Relaxed structures from a DFT study of these cases:
- O in place of one Si atom in the top plane of the Si-terminated C54-TiSi2(111) surface; axes a < b < c
- O in place of one Si atom 0.6 Å below the Si-terminated C54-TiSi2(111) surface; axes a < b < c
- O in place of one Si atom 3.1 Å below the Si-terminated C54-TiSi2(111) surface; axes a < b < c
- O in place of one Si atom 4.4 Å below the Si-terminated C54-TiSi2(111) surface; axes a < b < c

They can include metastable forms, forms that only their symmetry keeps from distorting, and reference structures, such as a clean host or a free molecule. Many lattices were held, and may come from another functional. Learned potentials proposed many of the starting structures, and made any amorphous part.

A slab (1 O, 35 Si and 18 Ti atoms), relaxed in rev-vdW-DF2 with the first 15 atoms held:
54
Lattice="7.6399 0 0 -3.5942 8.9087 0 0 0 24.4" pbc="T T F"
Si 1.923 2.756 5.5
Si -1.822 5.725 5.5
Si 2.073 8.695 5.5
Si 4.988 2.775 6.434
Si 1.243 5.744 6.434
Si -2.502 8.714 6.434
Ti 3.425 0.784 6.756
Ti -0.319 3.754 6.756
Ti 3.576 6.724 6.756
Ti 6.49 0.804 7.689
Ti 2.746 3.773 7.689
Ti -0.999 6.743 7.689
Si 1.183 1.783 8.011
Si 5.079 4.752 8.011
Si 1.334 7.722 8.011
Si 4.257 1.819 8.933
Si 0.514 4.802 8.929
Si 4.409 7.764 8.93
Si -1.108 2.863 9.206
Si 2.79 5.831 9.209
Si -0.955 8.795 9.222
Si 1.947 2.852 10.14
Si -1.808 5.849 10.149
Si 2.101 8.792 10.134
Ti 0.393 0.861 10.507
Ti 4.28 3.838 10.495
Ti 0.536 6.806 10.511
Ti 3.442 0.889 11.429
Ti -0.31 3.888 11.412
Ti 3.597 6.844 11.42
Si 5.785 1.837 11.701
Si 2.048 4.812 11.718
Si -1.702 7.811 11.78
Si 1.25 1.904 12.685
Si 5.125 4.88 12.695
Si 1.395 7.857 12.701
Si 3.513 2.938 12.952
Si -0.243 5.89 12.984
Si 3.672 8.888 12.963
Si -1.058 2.972 13.703
Si 2.828 5.946 13.769
Si -0.835 8.84 13.97
Ti 5.071 1.007 14.307
Ti 1.246 3.953 14.313
Ti -2.502 6.926 14.408
Ti 0.51 0.947 15.149
Ti 4.36 3.956 15.127
Ti 0.616 6.872 15.115
Si 2.807 2.016 15.318
Si -1.015 5.076 15.523
Si 2.741 8.011 15.541
Si 6.532 2.702 16.044
O -3.265 8.101 16.03
Si 2.599 5.491 16.08

A slab (1 O, 35 Si and 18 Ti atoms), relaxed in rev-vdW-DF2 with the first 15 atoms held:
54
Lattice="7.6399 0 0 -3.5942 8.9087 0 0 0 24.4" pbc="T T F"
Si 1.923 2.756 5.5
Si -1.822 5.725 5.5
Si 2.073 8.695 5.5
Si 4.988 2.775 6.434
Si 1.243 5.744 6.434
Si -2.502 8.714 6.434
Ti 3.425 0.784 6.756
Ti -0.319 3.754 6.756
Ti 3.576 6.724 6.756
Ti 6.49 0.804 7.689
Ti 2.746 3.773 7.689
Ti -0.999 6.743 7.689
Si 1.183 1.783 8.011
Si 5.079 4.752 8.011
Si 1.334 7.722 8.011
Si 4.258 1.818 8.93
Si 0.514 4.8 8.924
Si 4.41 7.772 8.931
Si -1.108 2.859 9.207
Si 2.791 5.831 9.209
Si -0.955 8.795 9.225
Si 1.95 2.841 10.147
Si -1.811 5.846 10.147
Si 2.103 8.796 10.142
Ti 0.393 0.865 10.52
Ti 4.276 3.829 10.49
Ti 0.533 6.806 10.5
Ti 3.437 0.887 11.439
Ti -0.304 3.88 11.402
Ti 3.593 6.86 11.421
Si 5.782 1.839 11.713
Si 2.043 4.812 11.695
Si -1.707 7.813 11.788
Si 1.261 1.899 12.73
Si 5.125 4.865 12.668
Si 1.375 7.868 12.698
Si 3.516 2.935 12.951
Si -0.255 5.888 12.982
Si 3.67 8.888 13.024
Si -1.015 2.971 13.702
Si 2.797 5.944 13.703
Si -0.88 8.86 13.98
Ti 5.048 1.009 14.296
Ti 1.287 3.969 14.325
Ti -2.518 6.854 14.303
Ti 4.339 3.965 15.095
Ti 0.636 6.938 15.093
Ti 0.54 1.014 15.319
Si 2.9 1.982 15.532
Si -0.986 5.102 15.494
Si 2.911 8.054 15.454
Si 6.441 2.745 16.034
Si 2.762 5.702 16.049
O 1.838 1.253 16.627

A slab (1 O, 35 Si and 18 Ti atoms), relaxed in rev-vdW-DF2 with the first 15 atoms held:
54
Lattice="7.6399 0 0 -3.5942 8.9087 0 0 0 24.4" pbc="T T F"
Si 1.923 2.756 5.5
Si -1.822 5.725 5.5
Si 2.073 8.695 5.5
Si 4.988 2.775 6.434
Si 1.243 5.744 6.434
Si -2.502 8.714 6.434
Ti 3.425 0.784 6.756
Ti -0.319 3.754 6.756
Ti 3.576 6.724 6.756
Ti 6.49 0.804 7.689
Ti 2.746 3.773 7.689
Ti -0.999 6.743 7.689
Si 1.183 1.783 8.011
Si 5.079 4.752 8.011
Si 1.334 7.722 8.011
Si 4.26 1.832 8.924
Si 0.515 4.797 8.93
Si 4.414 7.768 8.929
Si -1.094 2.861 9.211
Si 2.793 5.827 9.212
Si -0.947 8.804 9.208
Si 1.939 2.853 10.144
Si -1.79 5.822 10.142
Si 2.101 8.791 10.129
Ti 0.39 0.866 10.52
Ti 4.273 3.836 10.504
Ti 0.542 6.802 10.518
Ti 3.429 0.901 11.42
Ti -0.315 3.886 11.435
Ti 3.608 6.821 11.418
Si 5.768 1.849 11.67
Si 2.033 4.818 11.74
Si -1.708 7.772 11.724
Si 1.216 1.949 12.683
Si 5.145 4.873 12.704
Si 1.418 7.862 12.669
Si 3.714 8.894 12.908
Si 3.489 2.961 12.97
Si -0.19 5.926 13.074
Si -1.093 2.925 13.729
Si 2.833 5.927 13.75
Si -0.822 8.819 13.762
Ti 4.997 0.985 14.283
Ti 1.259 3.931 14.341
Ti -2.469 6.888 14.285
Ti 4.409 3.948 15.141
Ti 0.958 7.24 15.216
Ti 0.025 0.748 15.271
Si 2.692 2.005 15.402
Si -0.824 5.3 15.511
O 2.372 8.787 15.587
Si 2.857 5.699 16.046
Si -0.843 3.038 16.091
Si -1.249 8.583 16.093

A slab (1 O, 35 Si and 18 Ti atoms), relaxed in rev-vdW-DF2 with the first 15 atoms held:
54
Lattice="7.6399 0 0 -3.5942 8.9087 0 0 0 24.4" pbc="T T F"
Si 1.923 2.756 5.5
Si -1.822 5.725 5.5
Si 2.073 8.695 5.5
Si 4.988 2.775 6.434
Si 1.243 5.744 6.434
Si -2.502 8.714 6.434
Ti 3.425 0.784 6.756
Ti -0.319 3.754 6.756
Ti 3.576 6.724 6.756
Ti 6.49 0.804 7.689
Ti 2.746 3.773 7.689
Ti -0.999 6.743 7.689
Si 1.183 1.783 8.011
Si 5.079 4.752 8.011
Si 1.334 7.722 8.011
Si 4.26 1.827 8.93
Si 0.518 4.8 8.925
Si 4.407 7.768 8.93
Si -1.101 2.856 9.207
Si 2.792 5.831 9.213
Si -0.955 8.8 9.216
Si 1.943 2.85 10.145
Si -1.792 5.828 10.137
Si 2.097 8.791 10.141
Ti 0.383 0.852 10.524
Ti 4.28 3.842 10.496
Ti 0.541 6.807 10.506
Ti 3.443 0.899 11.437
Ti -0.311 3.885 11.404
Ti 3.583 6.837 11.436
Si 5.79 1.831 11.717
Si 2.034 4.819 11.715
Si -1.701 7.771 11.711
Si 1.23 1.896 12.696
Si 5.112 4.921 12.685
Si 1.398 7.848 12.747
Si 3.489 2.951 12.986
Si -0.211 5.899 12.988
Si 3.633 8.903 12.984
Si -1.127 3.053 13.685
Si 2.673 0.008 13.753
Si 2.782 5.894 13.805
Ti 4.99 1.06 14.277
Ti 1.225 3.875 14.282
Ti -2.41 6.923 14.379
Ti 4.352 4.086 15.116
Ti 0.709 6.871 15.146
Ti 0.5 0.769 15.21
Si -0.913 5.02 15.539
Si 2.74 2.185 15.552
O 4.217 7.905 15.905
Si 6.504 2.637 15.989
Si 3.181 6.508 16.053
Si -0.418 8.883 16.106

A slab (1 O, 35 Si and 18 Ti atoms), relaxed in rev-vdW-DF2 with the first 15 atoms held:
54
Lattice="7.6399 0 0 -3.5942 8.9087 0 0 0 24.4" pbc="T T F"
Si 1.923 2.756 5.5
Si -1.822 5.725 5.5
Si 2.073 8.695 5.5
Si 4.988 2.775 6.434
Si 1.243 5.744 6.434
Si -2.502 8.714 6.434
Ti 3.425 0.784 6.756
Ti -0.319 3.754 6.756
Ti 3.576 6.724 6.756
Ti 6.49 0.804 7.689
Ti 2.746 3.773 7.689
Ti -0.999 6.743 7.689
Si 1.183 1.783 8.011
Si 5.079 4.752 8.011
Si 1.334 7.722 8.011
Si 4.254 1.837 8.923
Si 0.517 4.796 8.93
Si 4.411 7.761 8.929
Si -1.099 2.86 9.215
Si 2.79 5.824 9.217
Si -0.955 8.802 9.207
Si -1.788 5.823 10.144
Si 2.104 8.783 10.135
Si 1.928 2.875 10.155
Ti 0.381 0.861 10.503
Ti 4.275 3.837 10.507
Ti 0.547 6.804 10.509
Ti 3.432 0.914 11.412
Ti -0.314 3.887 11.437
Ti 3.598 6.811 11.419
Si 5.778 1.838 11.677
Si -1.702 7.781 11.711
Si 2.031 4.845 11.788
Si 1.197 1.912 12.686
Si 5.135 4.893 12.709
Si 1.411 7.85 12.687
Si 3.696 8.848 12.915
Si 3.463 2.942 12.997
Si -0.207 5.931 13.033
Si 2.724 0.009 13.742
Si -1.121 2.931 13.715
Si 2.83 5.909 13.954
Ti 5.012 0.975 14.345
Ti 1.207 3.91 14.299
Ti -2.43 6.95 14.265
Ti 4.395 3.998 15.111
Ti 0.257 0.844 15.159
Ti 0.773 7.148 15.171
Si 2.708 2.116 15.481
Si -0.901 5.257 15.505
O 2.387 8.77 15.672
Si 3.245 7.233 15.952
Si -0.933 2.981 16.073
Si -1.105 8.672 16.099

A slab (1 O, 35 Si and 18 Ti atoms), relaxed in rev-vdW-DF2 with the first 15 atoms held:
54
Lattice="7.6399 0 0 -3.5942 8.9087 0 0 0 24.4" pbc="T T F"
Si 1.923 2.756 5.5
Si -1.822 5.725 5.5
Si 2.073 8.695 5.5
Si 4.988 2.775 6.434
Si 1.243 5.744 6.434
Si -2.502 8.714 6.434
Ti 3.425 0.784 6.756
Ti -0.319 3.754 6.756
Ti 3.576 6.724 6.756
Ti 6.49 0.804 7.689
Ti 2.746 3.773 7.689
Ti -0.999 6.743 7.689
Si 1.183 1.783 8.011
Si 5.079 4.752 8.011
Si 1.334 7.722 8.011
Si 4.26 1.828 8.92
Si 0.506 4.794 8.926
Si 4.41 7.768 8.924
Si -1.11 2.841 9.224
Si 2.788 5.827 9.208
Si -0.953 8.792 9.222
Si 1.961 2.845 10.138
Si -1.826 5.847 10.161
Si 2.127 8.776 10.194
Ti 0.407 0.87 10.49
Ti 4.298 3.824 10.521
Ti 0.505 6.802 10.498
Ti 3.465 0.91 11.411
Ti -0.333 3.885 11.414
Ti 3.564 6.842 11.408
Si 2.013 4.801 11.695
Si 5.854 1.765 11.77
Si -1.793 7.862 11.775
Si 1.256 1.934 12.709
Si 5.121 4.913 12.726
Si 1.346 7.817 12.677
Si 3.516 2.927 12.994
Si -0.251 5.927 12.994
Si -1.041 2.969 13.734
Si 2.775 5.935 13.677
Si 2.711 0.041 13.777
Ti 5.126 0.897 14.334
Ti -2.6 7.033 14.335
O 3.517 8.619 14.315
Ti 1.288 3.971 14.386
Ti 0.533 1.094 15.131
Ti 4.416 3.977 15.132
Ti 0.636 7.005 15.153
Si -0.988 5.174 15.447
Si 2.888 2.063 15.473
Si 2.836 5.765 16.011
Si 2.865 8.186 15.968
Si -1.062 2.811 16.102
Si -1.074 8.626 16.144

A slab (1 O, 35 Si and 18 Ti atoms), relaxed in rev-vdW-DF2 with the first 15 atoms held:
54
Lattice="7.6399 0 0 -3.5942 8.9087 0 0 0 24.4" pbc="T T F"
Si 1.923 2.756 5.5
Si -1.822 5.725 5.5
Si 2.073 8.695 5.5
Si 4.988 2.775 6.434
Si 1.243 5.744 6.434
Si -2.502 8.714 6.434
Ti 3.425 0.784 6.756
Ti -0.319 3.754 6.756
Ti 3.576 6.724 6.756
Ti 6.49 0.804 7.689
Ti 2.746 3.773 7.689
Ti -0.999 6.743 7.689
Si 1.183 1.783 8.011
Si 5.079 4.752 8.011
Si 1.334 7.722 8.011
Si 4.257 1.831 8.929
Si 0.52 4.807 8.929
Si 4.415 7.757 8.891
Si -1.118 2.882 9.21
Si 2.79 5.822 9.183
Si -0.947 8.783 9.262
Si 1.971 2.842 10.147
Si -1.809 5.862 10.149
Si 2.067 8.832 10.118
Ti 0.381 0.87 10.511
Ti 4.308 3.833 10.535
Ti 0.557 6.813 10.539
Ti -0.285 3.87 11.439
Ti 3.582 6.844 11.371
Ti 3.498 0.917 11.47
Si 5.803 1.845 11.74
Si 2.043 4.801 11.689
O -3.122 8.437 11.934
Si -1.558 7.648 11.955
Si 5.234 4.893 12.719
Si 1.355 1.986 12.783
Si 1.373 7.885 12.767
Si 3.587 2.969 13.034
Si -0.106 5.841 13.093
Si -0.897 2.792 13.744
Si 2.986 5.812 13.713
Si 2.624 0.081 13.818
Ti 4.979 1.034 14.394
Ti 1.354 3.975 14.453
Ti -2.336 6.814 14.505
Si 3.009 8.034 14.791
Ti 0.555 1.043 15.175
Ti 4.451 4.036 15.169
Ti 0.684 6.932 15.229
Si 2.835 2.154 15.561
Si -0.858 5.048 15.608
Si -1.091 2.724 16.111
Si 2.86 5.851 16.092
Si -0.9 8.708 16.159

A slab (1 O, 35 Si and 18 Ti atoms), relaxed in rev-vdW-DF2 with the first 15 atoms held:
54
Lattice="7.6399 0 0 -3.5942 8.9087 0 0 0 24.4" pbc="T T F"
Si 1.923 2.756 5.5
Si -1.822 5.725 5.5
Si 2.073 8.695 5.5
Si 4.988 2.775 6.434
Si 1.243 5.744 6.434
Si -2.502 8.714 6.434
Ti 3.425 0.784 6.756
Ti -0.319 3.754 6.756
Ti 3.576 6.724 6.756
Ti 6.49 0.804 7.689
Ti 2.746 3.773 7.689
Ti -0.999 6.743 7.689
Si 1.183 1.783 8.011
Si 5.079 4.752 8.011
Si 1.334 7.722 8.011
Si 4.255 1.858 8.942
Si 0.483 4.74 8.931
Si 4.426 7.756 8.94
Si 2.697 5.87 9.062
Si -1.105 2.836 9.226
Si -0.913 8.797 9.238
Si 1.895 2.836 10.126
Si -1.753 5.861 10.142
Si 2.094 8.808 10.149
Ti 0.402 0.845 10.536
Ti 4.215 3.926 10.528
Ti 0.638 6.734 10.557
O 2.618 5.454 10.768
Ti 3.455 0.964 11.443
Ti -0.29 3.89 11.413
Ti 3.671 6.91 11.487
Si 5.796 1.879 11.741
Si -1.606 7.794 11.767
Si 1.273 2.026 12.694
Si 5.201 4.913 12.743
Si 1.457 7.868 12.769
Si 7.32 0.052 13.016
Si 3.478 3.054 13.003
Si -0.043 5.855 13.026
Si 2.856 5.817 13.728
Si 2.721 0.041 13.785
Si -1.023 2.994 13.77
Ti 5.049 1.015 14.36
Ti -2.428 6.942 14.372
Ti 1.293 3.919 14.511
Ti 0.52 1.072 15.18
Ti 4.403 4.007 15.188
Ti 0.648 7.005 15.201
Si 2.972 8.049 15.415
Si 2.843 2.092 15.526
Si -0.937 5.099 15.506
Si 6.523 2.758 16.132
Si 2.827 5.772 16.117
Si -0.991 8.667 16.145

A slab (1 O, 35 Si and 18 Ti atoms), relaxed in rev-vdW-DF2 with the first 15 atoms held:
54
Lattice="7.6399 0 0 -3.5942 8.9087 0 0 0 24.4" pbc="T T F"
Si 1.923 2.756 5.5
Si -1.822 5.725 5.5
Si 2.073 8.695 5.5
Si 4.988 2.775 6.434
Si 1.243 5.744 6.434
Si -2.502 8.714 6.434
Ti 3.425 0.784 6.756
Ti -0.319 3.754 6.756
Ti 3.576 6.724 6.756
Ti 6.49 0.804 7.689
Ti 2.746 3.773 7.689
Ti -0.999 6.743 7.689
Si 1.183 1.783 8.011
Si 5.079 4.752 8.011
Si 1.334 7.722 8.011
Si 4.24 1.827 8.93
Si 0.533 4.793 8.925
Si 4.386 7.771 8.925
Si -1.123 2.859 9.173
Si -0.959 8.793 9.227
Si 2.792 5.769 9.321
Si 1.934 2.899 10.137
Si -1.797 5.87 10.127
Si 2.072 8.805 10.135
Ti 0.369 0.877 10.5
Ti 4.312 3.844 10.479
Ti 0.583 6.761 10.596
Ti 3.432 0.965 11.415
Ti -0.314 3.881 11.378
Ti 3.616 6.935 11.429
Si 5.766 1.866 11.734
Si -1.687 7.817 11.723
O 0.836 5.152 12.247
Si 1.254 1.963 12.681
Si 5.084 4.977 12.672
Si 1.45 7.957 12.756
Si 3.479 3.071 12.926
Si 7.295 0.043 13.013
Si -0.308 6.201 13.056
Si 2.947 5.979 13.7
Si 2.669 0.104 13.758
Si -1.062 3.026 13.769
Ti 1.267 4.081 14.188
Ti 5.008 1.08 14.34
Ti -2.451 7.015 14.42
Ti 0.485 1.14 15.149
Ti 4.388 4.063 15.122
Ti 0.63 7.077 15.204
Si -0.9 5.098 15.434
Si 2.956 8.127 15.448
Si 2.763 2.24 15.48
Si 6.426 2.756 16.148
Si 2.788 5.796 16.073
Si -0.978 8.817 16.119
